Relaxed crystal structures

Na4SnS4 (P-421c), relaxed in r2SCAN+rVV10:
{"group": "P-42_1c", "cell": {"a": 7.757, "c": 6.94}, "sites": [["Na", "8e", 0.3037, 0.0899, 0.4697], ["Sn", "2a", 0, 0, 0], ["S", "8e", 0.0964, 0.241, 0.1898]]}

Na3SbS4 (I-42m), relaxed in r2SCAN+rVV10:
{"group": "I-42m", "cell": {"a": 6.268, "c": 11.452}, "sites": [["Sb", "2a", 0, 0, 0], ["Na", "2b", 0, 0, 0.5], ["Na", "4d", 0, 0.5, 0.25], ["S", "8i", 0.2171, 0.2171, 0.1162]]}

Na4SiS4 (P-421c), relaxed in r2SCAN+rVV10:
{"group": "P-42_1c", "cell": {"a": 7.568, "c": 6.782}, "sites": [["Na", "8e", 0.3005, 0.0873, 0.4695], ["Si", "2a", 0, 0, 0], ["S", "8e", 0.0861, 0.2186, 0.1765]]}

Na4TiS4 (P-421c), relaxed in r2SCAN+rVV10:
{"group": "P-42_1c", "cell": {"a": 7.678, "c": 6.837}, "sites": [["Na", "8e", 0.3014, 0.088, 0.4662], ["Ti", "2a", 0, 0, 0], ["S", "8e", 0.0875, 0.2316, 0.1829]]}

Na2HgS2 (I4/mmm), relaxed in r2SCAN+rVV10:
{"group": "I4/mmm", "cell": {"a": 4.025, "c": 15.591}, "sites": [["Hg", "2a", 0, 0, 0], ["S", "4e", 0, 0, 0.148], ["Na", "4e", 0, 0, 0.3312]]}

NaGaS2 (I-42d), relaxed in r2SCAN+rVV10:
{"group": "I-42d", "cell": {"a": 6.337, "c": 8.873}, "sites": [["Na", "4a", 0, 0, 0], ["Ga", "4b", 0, 0, 0.5], ["S", "8d", 0.3111, 0.25, 0.125]]}
